Relaxed structures from a DFT study of Te on O's site in HfO2 (P21/c)

They can include metastable forms and reference structures, such as a clean host or a free molecule. Learned potentials proposed many of the starting structures, and made any amorphous part.

A periodic cell (Hf48O95Te, charge +5, net moment 1 μB), relaxed in HSE06:
144
Lattice="-4.2489 10.3633 -5.2169 4.2489 10.3633 5.2169 11.0918 -5.1816 -5.2374" pbc="T T T"
Hf 7.775 5.49 -8.766
O 6.163 6.557 -7.904
O 6.647 3.858 -7.807
O 6.657 9.062 -7.706
O 8.579 11.341 -7.064
O 3.335 6.053 -7.006
O 8.518 6.103 -7.006
O 8.441 0.776 -6.945
Hf 5.066 5.003 -6.715
Hf 5.073 10.148 -6.745
Hf 7.317 2.375 -6.298
Hf 2.194 7.567 -6.316
Hf 7.281 7.613 -6.275
O 9.076 -1.829 -6.067
O 9.04 3.448 -6.076
O 3.93 3.442 -6.047
O -1.251 8.576 -6.002
O 3.9 8.636 -6.043
O 9.013 8.719 -6.036
O 9.316 13.834 -5.847
O 10.832 6.437 -5.362
O 5.741 11.623 -5.378
O 10.937 -4.218 -5.31
O 5.741 1.248 -5.307
O 10.849 1.213 -5.33
O 0.599 6.445 -5.32
O 5.725 6.448 -5.323
O 0.633 11.628 -5.33
O 6.238 3.937 -5.151
O 10.865 11.679 -5.164
O 1.082 9.133 -5.144
O 6.189 9.097 -5.102
O 8.043 1.763 -4.408
O 2.879 6.933 -4.408
O 8.032 6.93 -4.423
O -2.195 12.113 -4.388
O 2.948 12.102 -4.435
O 7.93 12.061 -4.42
Hf 4.679 2.807 -4.165
Hf 9.774 2.803 -4.156
Hf 9.731 7.994 -4.16
Hf 4.689 13.148 -4.165
Hf 9.725 -2.381 -4.121
Hf -0.285 7.975 -4.065
Hf 4.615 7.963 -4.134
Hf -0.483 13.144 -4.141
Hf 9.483 13.091 -3.927
Hf 11.917 5.403 -3.766
Hf 6.899 0.236 -3.716
Hf 11.973 0.182 -3.699
Hf 1.77 5.36 -3.697
Hf 6.877 5.396 -3.706
Hf 6.808 10.514 -3.677
Hf 1.793 10.616 -3.705
Hf 6.834 15.762 -3.688
Hf 11.941 10.439 -3.58
O 8.609 -0.866 -3.452
O 3.489 4.306 -3.457
O -1.66 9.457 -3.48
O 3.519 14.666 -3.452
O 8.624 4.339 -3.446
O 3.488 9.517 -3.427
O 8.574 9.497 -3.398
O 8.516 14.693 -3.35
O 5.282 1.31 -2.721
O 10.452 1.344 -2.719
O 0.195 6.503 -2.696
O 5.308 6.509 -2.745
O 10.397 6.525 -2.749
O 0.19 11.691 -2.727
O 5.293 11.683 -2.727
O 10.396 11.681 -2.655
O 5.28 16.907 -2.726
O 5.766 -1.31 -2.553
O 0.673 3.84 -2.491
O 5.806 3.83 -2.54
O 10.933 3.844 -2.523
O 0.69 9.024 -2.518
O 5.77 9.015 -2.471
O 10.877 9.011 -2.508
O 0.691 14.213 -2.524
O 5.795 14.201 -2.518
O 12.658 6.028 -1.859
O 2.515 0.863 -1.829
O 7.608 0.854 -1.833
O 2.505 6.025 -1.825
O 7.609 6.053 -1.778
O 2.491 11.23 -1.806
O 7.613 11.251 -1.829
O 2.539 16.359 -1.803
Hf 4.215 4.945 -1.569
Hf 9.335 4.966 -1.559
Hf 4.282 -0.115 -1.526
Hf -0.885 4.933 -1.487
Hf -0.861 10.14 -1.519
Hf 4.197 10.151 -1.53
Hf 9.292 10.16 -1.513
Hf 4.243 15.299 -1.523
Hf -0.87 15.351 -1.548
Hf 1.33 2.361 -1.068
Hf 6.476 2.382 -1.118
Hf 11.54 2.375 -1.132
Hf 1.321 7.51 -1.098
Hf 6.41 7.546 -1.109
Hf 11.553 7.553 -1.112
Hf 1.329 12.736 -1.08
Hf 6.44 12.747 -1.103
O 3.026 3.441 -0.813
O 8.184 3.453 -0.835
O 3.049 8.607 -0.847
O 3.043 13.816 -0.814
O 8.134 8.658 -0.741
O 4.924 6.375 -0.175
O 9.97 6.451 -0.124
O 4.866 11.621 -0.114
Te 1.049 18.357 -0.064
O 5.338 3.848 0.051
O 0.23 3.851 0.141
O 10.514 3.933 0.074
O 0.24 9.098 0.078
O 10.519 9.115 0.069
O 0.228 14.318 0.102
O 5.358 14.275 0.101
O 5.357 9.072 0.185
O 2.061 6.847 0.756
O 12.277 6.886 0.787
O 2.05 12.087 0.807
O 7.219 12.051 0.776
O 7.149 6.929 0.933
Hf 3.691 7.963 1.021
Hf 9.06 7.987 1.002
O 2.1 17.278 1.038
Hf 3.765 13.192 1.07
Hf 5.992 5.176 1.434
Hf 5.954 10.688 1.483
O 2.643 4.331 1.832
O 2.548 9.457 1.779
O 2.613 14.69 1.814
O 7.61 9.314 1.91
O 4.614 6.579 2.344
O 4.417 11.729 2.49
Hf 6.429 7.784 2.657
O 4.902 9.142 2.741
Hf 3.241 10.231 3.581

A periodic cell (Hf48O95Te, charge +4), relaxed in HSE06:
144
Lattice="-4.2489 10.3633 -5.2169 4.2489 10.3633 5.2169 11.0918 -5.1816 -5.2374" pbc="T T T"
Hf 7.76 5.454 -8.783
O 6.161 6.559 -7.913
O 6.616 3.883 -7.724
O 6.658 9.06 -7.711
O 8.561 11.315 -7.057
O 3.327 6.059 -7.005
O 8.504 6.089 -7.013
O 8.437 0.772 -6.932
Hf 5.063 5.012 -6.699
Hf 5.08 10.152 -6.746
Hf 7.311 2.381 -6.283
Hf 2.189 7.575 -6.305
Hf 7.287 7.606 -6.287
O 9.073 -1.828 -6.067
O 9.036 3.445 -6.065
O 3.934 3.444 -6.049
O -1.123 8.612 -6.024
O 3.911 8.634 -6.046
O 9.021 8.698 -6.041
O 9.311 13.816 -5.875
O 10.828 6.433 -5.358
O 5.753 11.626 -5.378
O 10.935 -4.232 -5.325
O 5.737 1.249 -5.299
O 10.848 1.216 -5.329
O 0.605 6.441 -5.32
O 5.733 6.454 -5.32
O 0.632 11.628 -5.322
O 6.23 3.94 -5.115
O 1.131 9.135 -5.113
O 6.201 9.105 -5.112
O 10.749 11.582 -5.146
O 8.04 1.767 -4.393
O 2.897 6.926 -4.408
O 8.031 6.932 -4.418
O -2.202 12.1 -4.386
O 2.949 12.102 -4.429
O 7.932 12.098 -4.398
Hf 9.735 7.993 -4.159
Hf 4.69 13.15 -4.167
Hf 9.727 -2.377 -4.12
Hf 4.676 2.812 -4.149
Hf 9.773 2.804 -4.148
Hf -0.33 7.986 -4.093
Hf 4.626 7.97 -4.138
Hf -0.484 13.14 -4.139
Hf 9.512 13.121 -3.903
Hf 11.913 5.402 -3.767
Hf 6.893 0.238 -3.707
Hf 11.977 0.19 -3.703
Hf 1.763 5.371 -3.696
Hf 6.877 5.4 -3.692
Hf 6.823 10.527 -3.687
Hf 1.793 10.608 -3.696
Hf 6.831 15.772 -3.685
Hf 11.944 10.439 -3.571
O 8.61 -0.862 -3.451
O -1.662 9.465 -3.458
O 3.526 14.671 -3.469
O 3.486 4.312 -3.449
O 8.625 4.345 -3.439
O 3.498 9.519 -3.429
O 8.59 9.514 -3.408
O 8.528 14.723 -3.361
O 5.293 1.326 -2.72
O 10.452 1.347 -2.719
O 0.181 6.506 -2.706
O 5.306 6.513 -2.738
O 10.396 6.527 -2.741
O 0.188 11.689 -2.722
O 5.299 11.686 -2.73
O 5.275 16.912 -2.723
O 10.404 11.699 -2.635
O 5.763 -1.306 -2.548
O 0.674 3.841 -2.491
O 5.801 3.841 -2.519
O 10.931 3.845 -2.517
O 0.679 9.02 -2.519
O 5.786 9.013 -2.498
O 10.875 9.013 -2.498
O 0.689 14.203 -2.523
O 5.801 14.203 -2.52
O 12.66 6.027 -1.855
O 2.51 0.864 -1.837
O 7.607 0.85 -1.821
O 2.494 6.025 -1.819
O 7.606 6.05 -1.762
O 2.491 11.221 -1.795
O 7.61 11.243 -1.82
O 2.539 16.322 -1.815
Hf 4.209 4.948 -1.559
Hf -0.868 15.338 -1.554
Hf 4.28 -0.131 -1.511
Hf -0.882 4.937 -1.488
Hf 9.336 4.966 -1.55
Hf -0.87 10.136 -1.525
Hf 4.209 10.149 -1.537
Hf 9.296 10.163 -1.508
Hf 4.243 15.299 -1.529
Hf 1.33 2.351 -1.07
Hf 6.47 2.383 -1.108
Hf 11.562 2.38 -1.123
Hf 1.316 7.52 -1.101
Hf 6.407 7.56 -1.106
Hf 11.55 7.554 -1.102
Hf 1.329 12.732 -1.078
Hf 6.444 12.752 -1.103
O 3.044 8.606 -0.857
O 3.026 3.435 -0.813
O 8.189 3.444 -0.84
O 8.138 8.653 -0.752
O 3.051 13.804 -0.82
O 4.916 6.39 -0.168
O 9.962 6.455 -0.117
O 4.866 11.635 -0.12
Te 0.887 18.264 -0.107
O 0.228 3.853 0.138
O 5.335 3.86 0.064
O 10.513 3.943 0.075
O 0.234 9.096 0.08
O 5.349 9.103 0.106
O 10.508 9.116 0.079
O 0.241 14.294 0.109
O 5.361 14.278 0.102
O 2.062 6.86 0.763
O 12.273 6.897 0.789
O 2.05 12.087 0.813
O 7.22 12.064 0.773
O 7.117 6.967 0.964
Hf 3.716 7.966 1.013
Hf 9.031 7.991 1.016
O 2.055 17.276 1.019
Hf 3.769 13.193 1.068
Hf 5.992 5.209 1.45
Hf 5.956 10.682 1.465
O 2.635 4.323 1.82
O 2.527 9.451 1.764
O 2.613 14.688 1.816
O 7.598 9.328 1.9
O 4.577 6.559 2.364
O 4.414 11.734 2.484
O 4.885 9.161 2.62
Hf 6.429 7.81 2.774
Hf 3.245 10.225 3.551

A periodic cell (Hf48O95Te, charge +2), relaxed in HSE06:
144
Lattice="-4.2489 10.3633 -5.2169 4.2489 10.3633 5.2169 11.0918 -5.1816 -5.2374" pbc="T T T"
Hf 7.791 5.483 -8.819
O 6.174 6.553 -7.926
O 6.643 3.872 -7.701
O 6.661 9.047 -7.725
O 8.524 11.292 -7.076
O 8.424 0.785 -6.962
O 3.351 6.055 -7.024
O 8.513 6.076 -6.991
Hf 5.085 10.144 -6.759
Hf 5.086 4.979 -6.73
Hf 7.312 2.38 -6.29
Hf 2.188 7.563 -6.305
Hf 7.305 7.593 -6.292
O 9.051 -1.803 -6.09
O 9.047 3.437 -6.068
O -0.866 8.472 -6.101
O 3.918 8.62 -6.058
O 3.929 3.446 -6.034
O 9.031 8.686 -6.036
O 5.711 11.619 -5.384
O 10.868 -4.124 -5.34
O 5.734 1.242 -5.284
O 10.845 1.217 -5.345
O 0.637 6.406 -5.302
O 5.744 6.441 -5.331
O 10.835 6.42 -5.349
O 0.631 11.624 -5.317
O 6.229 3.934 -5.104
O 1.203 9.141 -5.086
O 6.206 9.101 -5.122
O 10.493 11.277 -5.046
O 8.042 1.761 -4.393
O 2.917 6.909 -4.413
O 8.037 6.927 -4.412
O -2.208 12.131 -4.397
O 2.943 12.112 -4.419
O 7.894 12.085 -4.425
Hf 9.775 2.801 -4.151
Hf 9.748 8.014 -4.165
Hf 4.691 13.149 -4.169
Hf 9.748 -2.393 -4.15
Hf 4.678 2.806 -4.145
O -2.267 7.101 -4.13
Hf -0.323 7.993 -4.086
Hf 4.636 7.965 -4.149
Hf -0.482 13.163 -4.128
Hf 9.573 13.026 -3.977
Hf 11.906 5.411 -3.773
Hf 6.896 0.228 -3.712
Hf 11.987 0.183 -3.708
Hf 1.764 5.364 -3.698
Hf 6.878 5.404 -3.697
Hf 6.823 10.528 -3.695
Hf 11.901 10.519 -3.666
Hf 1.798 10.605 -3.685
Hf 6.874 15.751 -3.693
O 8.609 -0.871 -3.466
O 3.53 14.686 -3.477
O 3.489 4.306 -3.443
O 8.616 4.343 -3.439
O 3.522 9.523 -3.44
O 8.551 9.475 -3.374
O -1.516 9.571 -3.425
O 8.558 14.676 -3.382
O 5.295 1.319 -2.717
O 10.433 1.343 -2.736
O 0.189 6.511 -2.712
O 5.303 6.506 -2.738
O 10.383 6.542 -2.736
O 0.209 11.712 -2.711
O 5.299 11.682 -2.73
O 5.294 16.89 -2.719
O 5.776 -1.314 -2.56
O 10.381 11.705 -2.588
O 0.664 3.845 -2.502
O 5.8 3.834 -2.513
O 10.912 3.857 -2.526
O 0.731 9.011 -2.501
O 5.79 8.997 -2.501
O 10.876 9.047 -2.521
O 0.692 14.214 -2.519
O 5.808 14.192 -2.522
O 12.658 6.065 -1.881
O 2.497 0.825 -1.805
O 7.6 0.839 -1.82
O 2.496 6.017 -1.816
O 2.5 11.194 -1.783
O 7.604 11.234 -1.815
O 2.522 16.294 -1.781
O 7.595 6.047 -1.75
Hf 4.213 4.944 -1.554
Hf 4.295 -0.148 -1.506
Hf -0.914 4.956 -1.523
Hf 9.33 4.968 -1.544
Hf -0.858 10.135 -1.52
Hf 4.217 10.143 -1.538
Hf 9.297 10.155 -1.507
Hf 4.251 15.294 -1.532
Hf -0.852 15.379 -1.489
Hf 1.319 2.357 -1.086
Hf 6.465 2.375 -1.102
Hf 11.564 2.382 -1.131
Hf 1.324 7.519 -1.096
Hf 6.402 7.564 -1.094
Hf 11.529 7.577 -1.114
Hf 1.329 12.735 -1.083
Hf 6.446 12.744 -1.1
O 3.062 8.591 -0.857
O 3.085 13.769 -0.854
O 3.038 3.423 -0.833
O 8.179 3.441 -0.845
O 13.382 3.495 -0.734
O 8.129 8.643 -0.731
O 4.909 6.393 -0.155
O 9.954 6.458 -0.114
O 4.876 11.628 -0.122
Te 0.875 18.707 0.047
O 0.223 3.862 0.113
O 5.338 3.869 0.071
O 10.487 3.946 0.073
O 0.244 9.086 0.087
O 5.351 9.109 0.087
O 10.49 9.107 0.078
O 0.322 14.187 0.114
O 5.372 14.265 0.101
O 2.059 6.874 0.774
O 12.28 6.891 0.764
O 2.07 12.073 0.806
O 7.222 12.057 0.787
O 7.086 6.987 1.019
Hf 3.726 7.97 1.026
Hf 9.001 7.975 1.046
Hf 3.756 13.202 1.062
Hf 5.984 5.225 1.476
Hf 5.952 10.665 1.47
O 2.518 9.47 1.748
O 2.626 14.753 1.743
O 2.63 4.325 1.79
O 7.567 9.316 1.92
O 4.563 6.561 2.399
O 4.42 11.739 2.477
O 4.844 9.154 2.572
Hf 6.39 7.809 2.905
Hf 3.209 10.222 3.553

A periodic cell (Hf48O95Te, charge +3, net moment 1 μB), relaxed in HSE06:
144
Lattice="-4.2489 10.3633 -5.2169 4.2489 10.3633 5.2169 11.0918 -5.1816 -5.2374" pbc="T T T"
Hf 7.563 5.342 -8.824
O 6.099 6.521 -7.898
O 6.621 3.862 -7.692
O 6.654 9.024 -7.724
O 8.466 6.065 -7.082
O 8.439 0.888 -7.049
O 3.338 5.979 -7.003
O 8.471 11.223 -7.048
Hf 5.053 4.953 -6.7
Hf 5.084 10.144 -6.735
Hf 7.3 2.409 -6.318
Hf 2.247 7.485 -6.299
Hf 7.288 7.561 -6.296
O 9.035 3.494 -6.063
O -1.182 8.541 -6.11
O 3.949 8.59 -6.053
O 9.037 -1.716 -6.037
O 3.902 3.425 -6.01
O 9.014 8.628 -6.04
O 5.76 1.276 -5.361
O 10.865 6.434 -5.364
O 0.759 11.648 -5.368
O 10.814 11.557 -5.351
O 10.795 -3.887 -5.287
O 10.846 1.276 -5.347
O 0.621 6.434 -5.32
O 5.732 6.427 -5.31
O 5.707 11.613 -5.338
O 6.216 3.926 -5.106
O 1.167 9.086 -5.15
O 6.222 9.101 -5.108
O 11.203 14.192 -5.069
O -2.152 12.093 -4.454
O 8.081 1.765 -4.447
O 2.938 6.9 -4.4
O 8.054 6.889 -4.432
O 2.964 12.129 -4.394
O 7.999 12.06 -4.447
Hf 9.798 2.847 -4.161
Hf 9.765 7.98 -4.152
Hf 9.719 -2.385 -4.115
Hf 4.652 2.81 -4.146
Hf -0.433 7.921 -4.122
Hf 4.669 7.973 -4.13
Hf 9.682 13.129 -4.129
Hf -0.394 13.209 -4.143
Hf 4.686 13.17 -4.123
Hf 6.974 0.235 -3.815
Hf 11.97 0.247 -3.685
Hf 1.769 5.393 -3.696
Hf 6.882 5.394 -3.696
Hf 12.014 5.4 -3.717
Hf 1.802 10.597 -3.702
Hf 6.859 10.557 -3.691
Hf 11.952 10.56 -3.727
Hf 6.862 15.749 -3.708
O 8.656 -0.799 -3.463
O -1.67 9.478 -3.462
O 3.486 4.328 -3.435
O 8.601 4.319 -3.421
O 3.494 9.501 -3.438
O 8.584 9.479 -3.414
O 3.493 14.695 -3.433
O 8.586 14.677 -3.41
O 5.387 1.337 -2.786
O 0.189 11.708 -2.767
O 10.403 1.356 -2.728
O 0.181 6.53 -2.717
O 5.302 6.498 -2.711
O 10.451 6.519 -2.741
O 5.304 11.688 -2.712
O 10.404 11.707 -2.743
O 5.29 16.858 -2.72
O 5.988 -1.45 -2.612
O 5.787 3.842 -2.506
O 0.616 3.927 -2.506
O 10.926 3.864 -2.532
O 0.656 9.032 -2.538
O 5.782 9.01 -2.497
O 10.903 9.032 -2.529
O 0.676 14.211 -2.52
O 5.791 14.192 -2.496
O 7.547 0.792 -1.793
O 2.476 6.016 -1.784
O 7.63 6.059 -1.804
O 12.765 6.072 -1.821
O 2.488 11.216 -1.811
O 7.607 11.233 -1.798
O 2.473 16.373 -1.792
Hf 4.765 -0.21 -1.634
Hf -0.97 5.036 -1.531
Hf 4.22 4.974 -1.548
Hf 9.366 4.991 -1.549
Hf 4.21 10.144 -1.546
Hf -0.882 10.175 -1.543
Hf 9.333 10.159 -1.544
Hf -0.923 15.291 -1.538
Hf 4.223 15.324 -1.537
Hf 6.532 2.438 -1.096
Hf 11.523 2.372 -1.111
Hf 6.449 7.547 -1.093
Hf 1.323 7.569 -1.091
Hf 11.56 7.574 -1.112
Hf 1.332 12.744 -1.09
Hf 6.428 12.729 -1.081
Hf 1.244 17.807 -1.088
Hf 1.153 2.634 -1.048
O 3.044 3.347 -0.9
O 8.218 3.467 -0.819
O 13.236 3.451 -0.842
O 3.055 8.624 -0.816
O 8.134 8.684 -0.762
O 3.063 13.804 -0.808
Te 2.38 0.086 -0.553
O 4.878 6.443 -0.114
O 9.977 6.467 -0.125
O 4.873 11.596 -0.106
O 5.347 3.948 0.085
O 10.49 3.941 0.094
O 0.214 3.964 0.124
O 0.269 9.124 0.091
O 5.356 9.103 0.104
O 10.481 9.129 0.057
O 0.243 14.262 0.094
O 5.359 14.281 0.119
O 2.052 6.926 0.815
O 7.172 6.95 0.832
O 12.26 6.93 0.819
O 2.096 12.08 0.8
O 2.06 17.258 0.795
O 7.174 12.064 0.883
Hf 3.771 7.966 1.074
Hf 8.915 7.982 1.06
Hf 3.783 13.183 1.073
Hf 5.997 10.508 1.424
Hf 6.027 5.406 1.516
O 2.604 4.293 1.756
O 2.682 9.529 1.815
O 2.593 14.683 1.796
O 7.805 9.599 1.93
O 4.42 6.511 2.495
O 4.659 11.734 2.551
O 4.989 9.038 2.761
Hf 3.333 10.127 3.735

A periodic cell (Hf48O95Te, charge +2), relaxed in HSE06:
144
Lattice="-4.2489 10.3633 -5.2169 4.2489 10.3633 5.2169 11.0918 -5.1816 -5.2374" pbc="T T T"
Hf 7.546 5.154 -8.906
O 6.091 6.472 -7.915
O 6.61 3.792 -7.731
O 6.548 9.117 -7.688
O 8.436 5.929 -7.065
O 8.479 11.263 -7.08
O 8.462 0.834 -7.031
O 3.34 6.032 -7.013
Hf 5.041 4.964 -6.726
Hf 5.045 10.149 -6.731
Hf 7.299 2.342 -6.307
Hf 2.182 7.557 -6.314
Hf 7.216 7.629 -6.215
O 9.035 3.443 -6.093
O -1.193 8.617 -6.05
O 9.071 -1.757 -6.036
O 3.889 3.453 -6.007
O 3.898 8.629 -6.012
O 8.935 8.808 -5.908
O 10.833 1.259 -5.355
O 10.833 6.439 -5.408
O 0.71 11.627 -5.389
O 10.836 11.585 -5.358
O 10.997 -3.986 -5.33
O 5.734 1.249 -5.349
O 0.615 6.446 -5.335
O 5.703 6.43 -5.302
O 5.713 11.604 -5.332
O 6.22 3.924 -5.136
O 1.105 9.113 -5.126
O 6.186 9.086 -5.079
O 8.058 6.882 -4.457
O 8.017 12.033 -4.459
O 8.042 1.729 -4.433
O 2.91 6.906 -4.394
O 2.896 12.149 -4.415
Hf 9.751 2.831 -4.165
Hf -0.469 7.982 -4.161
Hf 9.77 8.007 -4.151
Hf 9.686 13.092 -4.163
Hf 0.06 13.172 -4.22
Hf 9.757 -2.38 -4.118
Hf 4.648 2.795 -4.142
Hf 4.635 7.951 -4.108
Hf 4.666 13.172 -4.134
Hf 6.865 0.2 -3.737
Hf 11.929 0.312 -3.732
Hf 1.752 5.393 -3.7
Hf 6.869 5.385 -3.706
Hf 11.985 5.397 -3.728
Hf 1.846 10.527 -3.712
Hf 6.854 10.556 -3.677
Hf 11.985 10.558 -3.722
Hf 6.876 15.752 -3.71
O -1.639 9.59 -3.519
O 8.563 -0.892 -3.443
O 3.462 4.292 -3.382
O 8.591 4.323 -3.445
O 3.53 9.496 -3.413
O 8.561 9.453 -3.369
O 8.589 14.648 -3.416
O 3.512 14.707 -3.437
Te -2.292 12.802 -3.179
O 5.312 1.324 -2.754
O 10.433 6.517 -2.752
O 0.356 11.659 -2.765
O 10.382 1.384 -2.738
O 0.188 6.504 -2.728
O 5.291 6.488 -2.703
O 5.302 11.689 -2.72
O 10.414 11.671 -2.748
O 5.313 16.879 -2.735
O 5.797 -1.339 -2.519
O 0.684 3.836 -2.498
O 5.794 3.837 -2.544
O 10.908 3.869 -2.536
O 0.663 9.004 -2.532
O 5.798 9.005 -2.484
O 10.913 9.022 -2.531
O 0.734 14.231 -2.534
O 5.797 14.197 -2.504
O 7.608 0.851 -1.849
O 2.478 5.999 -1.768
O 7.621 6.053 -1.819
O 12.745 6.054 -1.838
O 2.544 11.196 -1.786
O 7.618 11.243 -1.814
O 2.516 16.414 -1.794
O 2.487 0.863 -1.71
Hf 4.227 -0.223 -1.545
Hf -0.908 4.971 -1.53
Hf 4.217 4.969 -1.533
Hf 9.354 4.99 -1.55
Hf -0.848 10.109 -1.544
Hf 4.25 10.142 -1.498
Hf 9.328 10.134 -1.538
Hf 4.243 15.329 -1.532
Hf -0.895 15.37 -1.525
Hf 1.313 2.422 -1.153
Hf 6.536 2.388 -1.195
Hf 11.513 2.381 -1.118
Hf 1.336 7.554 -1.099
Hf 6.449 7.558 -1.086
Hf 11.573 7.553 -1.111
Hf 1.366 12.72 -1.092
Hf 6.434 12.731 -1.08
Hf 1.33 17.913 -1.091
O 8.233 3.427 -0.86
O 13.237 3.453 -0.83
O 3.064 8.613 -0.833
O 8.158 8.65 -0.79
O 3.068 13.811 -0.825
O 3.134 3.343 -0.714
O 10.004 6.445 -0.13
O 4.867 6.46 -0.101
O 4.877 11.618 -0.098
O 5.549 4.043 0.009
O 0.276 3.918 0.125
O 10.481 3.926 0.1
O 0.241 9.113 0.082
O 5.36 9.116 0.129
O 10.488 9.099 0.079
O 0.25 14.272 0.078
O 5.354 14.295 0.112
O 0.179 19.373 0.096
O 7.201 6.946 0.807
O 12.326 6.873 0.777
O 2.025 6.973 0.809
O 2.06 12.093 0.793
O 7.17 12.083 0.829
O 2.042 17.29 0.821
Hf 3.787 7.988 1.076
Hf 8.928 8.001 1.075
Hf 3.786 13.163 1.067
Hf 6.071 5.473 1.53
Hf 6.007 10.57 1.539
O 2.639 4.446 1.648
O 2.627 9.517 1.787
O 7.735 9.512 1.81
O 2.628 14.681 1.795
O 4.449 6.527 2.502
O 4.449 11.713 2.503
O 4.921 9.033 2.73
Hf 3.338 10.128 3.679

A periodic cell (Hf48O95Te, charge +1, net moment 1 μB), relaxed in HSE06:
144
Lattice="-4.2489 10.3633 -5.2169 4.2489 10.3633 5.2169 11.0918 -5.1816 -5.2374" pbc="T T T"
Hf 7.496 5.112 -8.848
O 6.041 6.44 -7.922
O 6.558 3.738 -7.7
O 6.578 9.062 -7.709
O 8.439 0.805 -7.013
O 3.315 6.013 -6.996
O 8.467 11.223 -7.045
O 8.276 5.758 -6.792
Hf 5.029 4.959 -6.706
Hf 5.074 10.125 -6.745
Hf 7.296 2.324 -6.287
Hf 7.282 7.546 -6.287
Hf 2.18 7.561 -6.305
O 9.071 3.341 -6.091
O 9.058 -1.766 -6.049
O 3.889 3.433 -6.009
O -1.21 8.65 -6.017
O 3.902 8.623 -6.027
O 9.007 8.684 -6.023
O 10.829 6.443 -5.38
O 10.836 11.588 -5.354
O 0.686 11.654 -5.362
O 10.919 -3.993 -5.349
O 5.726 1.236 -5.336
O 10.853 1.266 -5.347
O 5.702 6.426 -5.308
O 0.609 6.458 -5.324
O 5.706 11.599 -5.339
O 6.212 3.911 -5.12
O 1.096 9.129 -5.114
O 6.207 9.082 -5.109
O 8.03 1.727 -4.4
O 2.911 6.924 -4.394
O 8.017 6.954 -4.39
O 7.991 12.049 -4.448
O 2.89 12.158 -4.403
Hf 9.764 2.802 -4.156
Hf 9.762 7.999 -4.157
Hf 9.673 13.076 -4.159
Hf 0.037 13.244 -4.187
Hf 9.763 -2.396 -4.14
Hf 4.645 2.799 -4.131
Hf -0.479 8.002 -4.136
Hf 4.653 7.964 -4.132
Hf 4.661 13.173 -4.137
Hf 6.868 0.19 -3.716
Hf 11.997 0.283 -3.733
Hf 1.752 5.41 -3.696
Hf 6.877 5.391 -3.72
Hf 11.979 5.398 -3.726
Hf 6.842 10.546 -3.697
Hf 1.815 10.55 -3.688
Hf 11.98 10.554 -3.72
Hf 6.872 15.75 -3.708
O 8.608 4.337 -3.47
O -1.688 9.573 -3.452
Te -2.378 12.674 -3.492
O 8.574 -0.895 -3.445
O 3.476 4.328 -3.412
O 3.517 9.507 -3.424
O 8.586 9.5 -3.425
O 3.522 14.725 -3.441
O 8.583 14.651 -3.425
O 5.311 1.325 -2.738
O 10.411 1.348 -2.743
O 0.179 6.521 -2.721
O 5.303 6.507 -2.715
O 10.421 6.515 -2.749
O 0.324 11.711 -2.737
O 5.297 11.692 -2.726
O 10.405 11.652 -2.746
O 5.309 16.889 -2.733
O 5.79 -1.334 -2.507
O 5.796 3.838 -2.541
O 0.69 3.852 -2.505
O 10.904 3.852 -2.532
O 0.637 9.034 -2.521
O 5.797 9.014 -2.497
O 10.903 9.011 -2.53
O 5.794 14.196 -2.504
O 0.781 14.25 -2.513
O 7.612 0.837 -1.826
O 2.477 6.031 -1.774
O 7.608 6.03 -1.805
O 12.719 6.037 -1.826
O 2.536 11.205 -1.781
O 7.604 11.227 -1.812
O 2.533 16.438 -1.79
O 2.49 0.875 -1.723
Hf 9.348 4.985 -1.553
Hf 4.224 -0.207 -1.529
Hf -0.905 4.977 -1.524
Hf 4.223 4.99 -1.542
Hf -0.943 10.131 -1.503
Hf 4.242 10.147 -1.51
Hf 9.326 10.14 -1.548
Hf 4.245 15.335 -1.527
Hf -0.888 15.355 -1.543
Hf 1.329 2.427 -1.152
Hf 6.524 2.383 -1.179
Hf 11.509 2.371 -1.121
Hf 1.318 7.581 -1.098
Hf 6.449 7.559 -1.099
Hf 11.561 7.553 -1.108
Hf 1.357 12.726 -1.078
Hf 6.431 12.727 -1.083
Hf 1.325 17.923 -1.077
O 8.233 3.416 -0.868
O 3.156 3.392 -0.782
O 13.239 3.432 -0.84
O 3.059 8.629 -0.831
O 8.166 8.641 -0.814
O 3.072 13.815 -0.824
O 9.99 6.439 -0.129
O 4.867 6.481 -0.104
O 4.873 11.622 -0.103
O 5.559 4.068 0.009
O 10.477 3.924 0.097
O 0.236 3.97 0.081
O 0.223 9.128 0.092
O 5.363 9.124 0.121
O 10.483 9.098 0.086
O 0.256 14.277 0.086
O 5.359 14.304 0.111
O 0.166 19.371 0.113
O 12.302 6.887 0.789
O 2.016 7.01 0.824
O 7.201 6.962 0.8
O 2.06 12.098 0.806
O 7.163 12.09 0.835
O 2.04 17.292 0.835
Hf 3.79 8.002 1.078
Hf 8.928 8.006 1.076
Hf 3.79 13.172 1.072
Hf 6.076 5.494 1.532
Hf 6.001 10.575 1.54
O 2.79 4.56 1.661
O 2.629 9.533 1.781
O 7.734 9.513 1.816
O 2.63 14.687 1.793
O 4.476 6.562 2.515
O 4.446 11.721 2.5
O 4.922 9.052 2.739
Hf 3.329 10.133 3.689
